Relaxed structures: P63/mmc Co(0001) on Fm-3m TiC(100)

9 cells of Co(0001) on 5 of TiC(100), with [1-100] along [001]; the film is strained by +1.3% and −2.5% in the plane and +0.7% along its normal. The learned potential PET-MAD placed the film on the substrate, for up to three pairs of terminations. DFT then relaxed up to 6 Å on each side of the interface, with the rest of the substrate held and the rest of the film rigid, and the same atoms of each slab alone.

The interface (C30Co54Ti30), relaxed in r2SCAN+rVV10:
114
Lattice="3.0589 3.0589 0 -9.1767 6.1178 0 0 0 35.84" pbc="T T F"
C -3.06 3.059 6.526
C -0.001 3.059 6.526
C 3.058 3.059 6.526
C -6.119 6.118 6.526
C -3.06 6.118 6.526
Ti -1.531 1.53 6.627
Ti 1.528 1.53 6.627
Ti -4.59 4.589 6.627
Ti -1.531 4.589 6.627
Ti -4.59 7.648 6.627
Ti -0.001 0.002 8.716
C -1.531 1.529 8.699
C 1.528 1.529 8.699
Ti -3.06 3.061 8.716
Ti -0.001 3.061 8.716
C -4.59 4.588 8.699
C -1.531 4.588 8.699
Ti -6.119 6.12 8.716
Ti -3.06 6.12 8.716
C -4.59 7.647 8.699
Ti -1.53 1.532 10.86
Ti 1.528 1.532 10.86
C -3.059 3.058 10.852
C 0 3.058 10.852
C 3.059 3.058 10.852
Ti -4.589 4.591 10.86
Ti -1.53 4.591 10.86
C -6.118 6.117 10.852
C -3.059 6.117 10.852
Ti -4.589 7.649 10.86
C -1.531 1.53 13.028
C 1.529 1.529 13.028
Ti -3.059 3.06 12.997
Ti -0.001 3.059 12.999
Ti 3.058 3.058 12.998
C -4.589 4.588 13.032
C -1.531 4.59 13.03
Ti -6.118 6.119 12.998
Ti -3.06 6.118 12.998
C -4.589 7.647 13.03
Ti -1.533 1.528 15.127
Ti 1.528 1.527 15.128
Ti -4.591 4.586 15.123
Ti -1.53 4.591 15.124
Ti -4.586 7.647 15.127
C -3.059 3.063 15.179
C -0.004 3.058 15.173
C 3.057 3.056 15.173
C -6.115 6.117 15.177
C -3.061 6.116 15.188
Ti -0.002 3.039 17.223
Ti -3.043 3.067 17.229
Ti 3.044 3.057 17.223
Ti -6.112 6.133 17.228
Ti -3.074 6.105 17.245
C -1.535 1.52 17.514
C 1.523 1.526 17.508
C -4.614 4.566 17.605
C -1.495 4.604 17.579
C -4.576 7.675 17.558
Co 0.245 4.434 19.281
Co -6.216 4.669 19.282
Co -1.481 6.062 19.282
Co -7.832 6.423 19.302
Co -0.515 1.861 19.407
Co 1.821 2.599 19.387
Co -2.039 3.77 19.433
Co -5.446 7.186 19.421
Co -3.931 5.291 19.491
Co -3.125 2.701 21.327
Co -0.712 3.354 21.347
Co -6.505 6.085 21.323
Co -5.861 8.499 21.34
Co -1.444 0.985 21.391
Co 0.951 1.653 21.38
Co -4.837 4.373 21.422
Co -2.437 5.086 21.375
Co -4.129 6.78 21.374
Co -0.447 1.967 23.402
Co 1.935 2.642 23.405
Co -2.135 3.67 23.357
Co 0.236 4.356 23.401
Co -6.219 4.699 23.417
Co -3.838 5.371 23.386
Co -1.45 6.048 23.415
Co -7.912 6.385 23.394
Co -5.539 7.073 23.36
Co -1.433 0.977 25.379
Co 0.946 1.657 25.379
Co -3.133 2.676 25.379
Co -0.753 3.356 25.379
Co -4.832 4.376 25.379
Co -2.453 5.055 25.379
Co -6.531 6.075 25.379
Co -4.152 6.755 25.379
Co -5.852 8.454 25.379
Co -0.413 1.996 27.395
Co 1.966 2.676 27.395
Co -4.492 3.016 27.395
Co -2.113 3.696 27.395
Co 0.266 4.376 27.395
Co -6.191 4.715 27.395
Co -3.812 5.395 27.395
Co -7.891 6.415 27.395
Co -5.512 7.095 27.395
Co -1.433 0.977 29.41
Co 0.946 1.657 29.41
Co -3.133 2.676 29.41
Co -0.753 3.356 29.41
Co -4.832 4.376 29.41
Co -2.453 5.055 29.41
Co -6.531 6.075 29.41
Co -4.152 6.755 29.41
Co -5.852 8.454 29.41

The strained slab of P63/mmc Co(0001) alone (Co54), relaxed in r2SCAN+rVV10:
54
Lattice="3.0589 3.0589 0 -9.1767 6.1178 0 0 0 24" pbc="T T F"
Co -0.44 1.967 7.029
Co 1.939 2.647 7.029
Co -2.14 3.666 7.029
Co 0.239 4.346 7.029
Co -6.218 4.686 7.029
Co -3.839 5.366 7.029
Co -1.46 6.046 7.029
Co -7.918 6.386 7.029
Co -5.539 7.065 7.029
Co -1.441 0.975 8.964
Co 0.939 1.654 8.964
Co -3.14 2.674 8.964
Co -0.761 3.354 8.964
Co -4.84 4.373 8.964
Co -2.46 5.053 8.964
Co -6.539 6.073 8.964
Co -4.16 6.753 8.964
Co -5.859 8.452 8.964
Co -0.452 1.955 11.028
Co 1.927 2.635 11.028
Co -2.151 3.655 11.028
Co 0.228 4.335 11.028
Co -6.23 4.674 11.028
Co -3.85 5.354 11.028
Co -1.471 6.034 11.028
Co -7.929 6.374 11.028
Co -5.55 7.053 11.028
Co 0.927 1.638 13.008
Co -3.152 2.658 13.008
Co -0.772 3.338 13.008
Co 1.607 4.017 13.008
Co -4.851 4.357 13.008
Co -2.472 5.037 13.008
Co -6.55 6.056 13.008
Co -4.171 6.736 13.008
Co -5.871 8.436 13.008
Co -0.432 1.978 15.023
Co 1.947 2.658 15.023
Co -2.132 3.677 15.023
Co 0.247 4.357 15.023
Co -6.21 4.697 15.023
Co -3.831 5.377 15.023
Co -1.452 6.057 15.023
Co -7.91 6.396 15.023
Co -5.531 7.076 15.023
Co 0.927 1.638 17.039
Co -3.152 2.658 17.039
Co -0.772 3.338 17.039
Co 1.607 4.017 17.039
Co -4.851 4.357 17.039
Co -2.472 5.037 17.039
Co -6.55 6.056 17.039
Co -4.171 6.736 17.039
Co -5.871 8.436 17.039
